Relaxed structures: Ir(001) on YTaO4(010) (M′-fergusonite structure)

The metal film is strained to fit the substrate, and the learned potential PET-MAD placed it. DFT then relaxed the substrate's upper half and the film's two nearest planes, with the rest of the film rigid.

The substrate's slab alone (64 O, 16 Ta and 16 Y atoms), relaxed in r2SCAN+rVV10:
96
Lattice="1.1431 -10.1411 0 10.0108 5.0706 0 0 0 28.7251" pbc="T T F"
O 3.857 -8.698 5.5
O 5.795 -6.514 5.5
O 3.285 -3.627 5.5
O 8.576 -3.627 5.5
O 5.223 -1.444 5.5
O 10.514 -1.444 5.5
O 8.005 1.443 5.5
O 9.943 3.627 5.5
Y 1.894 -5.071 6.436
Y 7.186 -5.071 6.436
Y 1.323 0 6.436
Y 6.614 0 6.436
Ta 4.826 -7.606 6.614
Ta 4.254 -2.536 6.614
Ta 9.545 -2.535 6.614
Ta 8.974 2.535 6.614
O 3.434 -6.388 7.354
O 5.646 -3.753 7.355
O 10.937 -3.753 7.355
O 2.862 -1.318 7.354
O 8.153 -1.318 7.354
O 5.075 1.318 7.355
O 10.366 1.318 7.355
O 7.582 3.753 7.354
O 3.59 -8.773 8.156
O 0.771 -6.439 8.155
O 6.062 -6.439 8.155
O 3.018 -3.703 8.156
O 8.309 -3.703 8.156
O 0.199 -1.368 8.155
O 5.49 -1.368 8.155
O 7.738 1.368 8.156
Ta 2.18 -7.606 8.85
Ta 1.609 -2.535 8.85
Ta 6.9 -2.535 8.85
Ta 6.328 2.535 8.85
Y 4.54 -5.071 9.198
Y 9.831 -5.071 9.198
Y 3.968 0 9.198
Y 9.26 0 9.198
O 1.518 -8.864 10.042
O 2.843 -6.348 10.042
O 8.134 -6.348 10.042
O 0.946 -3.793 10.042
O 6.237 -3.793 10.042
O 2.271 -1.277 10.042
O 7.562 -1.277 10.042
O 5.666 1.277 10.042
O 5.506 -6.344 10.966
O 3.573 -3.797 10.966
O 8.864 -3.797 10.966
O 4.934 -1.274 10.966
O 10.226 -1.274 10.966
O 3.002 1.274 10.966
O 8.293 1.274 10.966
O 9.654 3.797 10.966
Y 1.894 -5.071 11.794
Y 7.185 -5.071 11.794
Y 1.323 0 11.794
Y 6.614 0 11.794
Ta 4.825 -7.606 12.148
Ta 4.254 -2.535 12.148
Ta 9.545 -2.535 12.148
Ta 8.973 2.535 12.148
O 3.413 -6.439 12.835
O 5.666 -3.703 12.835
O 10.957 -3.703 12.835
O 2.842 -1.368 12.835
O 8.133 -1.368 12.835
O 5.094 1.368 12.835
O 10.386 1.368 12.835
O 7.562 3.703 12.835
O 3.575 -8.821 13.648
O 0.785 -6.391 13.648
O 6.076 -6.391 13.648
O 3.003 -3.75 13.648
O 8.294 -3.75 13.648
O 0.213 -1.321 13.648
O 5.505 -1.321 13.648
O 7.723 1.32 13.648
Ta 2.18 -7.606 14.384
Ta 1.608 -2.535 14.384
Ta 6.899 -2.535 14.384
Ta 6.328 2.535 14.384
Y 4.54 -5.071 14.562
Y 9.831 -5.071 14.562
Y 3.968 0 14.562
Y 9.259 0 14.562
O 1.211 -8.7 15.496
O 3.148 -6.512 15.496
O 0.64 -3.629 15.496
O 5.931 -3.629 15.496
O 2.577 -1.442 15.496
O 7.868 -1.442 15.496
O 5.359 1.441 15.496
O 7.296 3.628 15.496

The strained film alone (56 Ir atoms), relaxed in r2SCAN+rVV10:
56
Lattice="1.1431 -10.1411 0 10.0108 5.0706 0 0 0 28.7251" pbc="T T F"
Ir 2.432 -7.639 17.892
Ir 8.316 -6.191 17.892
Ir 4.496 -5.829 17.892
Ir 0.675 -5.466 17.892
Ir 10.38 -4.38 17.892
Ir 6.559 -4.018 17.892
Ir 2.739 -3.655 17.892
Ir 8.623 -2.207 17.892
Ir 4.803 -1.844 17.892
Ir 0.982 -1.482 17.892
Ir 6.866 -0.034 17.892
Ir 3.046 0.329 17.892
Ir 8.93 1.777 17.892
Ir 5.109 2.14 17.892
Ir 4.343 -7.82 19.67
Ir 6.407 -6.009 19.67
Ir 2.587 -5.647 19.67
Ir 8.47 -4.198 19.67
Ir 4.65 -3.836 19.67
Ir 0.83 -3.474 19.67
Ir 10.534 -2.387 19.67
Ir 6.714 -2.025 19.67
Ir 2.893 -1.663 19.67
Ir 8.777 -0.214 19.67
Ir 4.957 0.148 19.67
Ir 1.137 0.51 19.67
Ir 7.021 1.959 19.67
Ir 9.084 3.77 19.67
Ir 2.433 -7.638 21.573
Ir 8.317 -6.189 21.573
Ir 4.497 -5.827 21.573
Ir 0.677 -5.465 21.573
Ir 10.381 -4.378 21.573
Ir 6.561 -4.016 21.573
Ir 2.74 -3.654 21.573
Ir 8.624 -2.205 21.573
Ir 4.804 -1.843 21.573
Ir 0.984 -1.481 21.573
Ir 6.867 -0.032 21.573
Ir 3.047 0.33 21.573
Ir 8.931 1.779 21.573
Ir 5.111 2.141 21.573
Ir 4.344 -7.819 23.491
Ir 6.407 -6.008 23.491
Ir 2.587 -5.646 23.491
Ir 8.471 -4.197 23.491
Ir 4.65 -3.835 23.491
Ir 0.83 -3.473 23.491
Ir 10.534 -2.386 23.491
Ir 6.714 -2.024 23.491
Ir 2.894 -1.662 23.491
Ir 8.778 -0.213 23.491
Ir 4.957 0.149 23.491
Ir 1.137 0.511 23.491
Ir 7.021 1.96 23.491
Ir 9.084 3.771 23.491
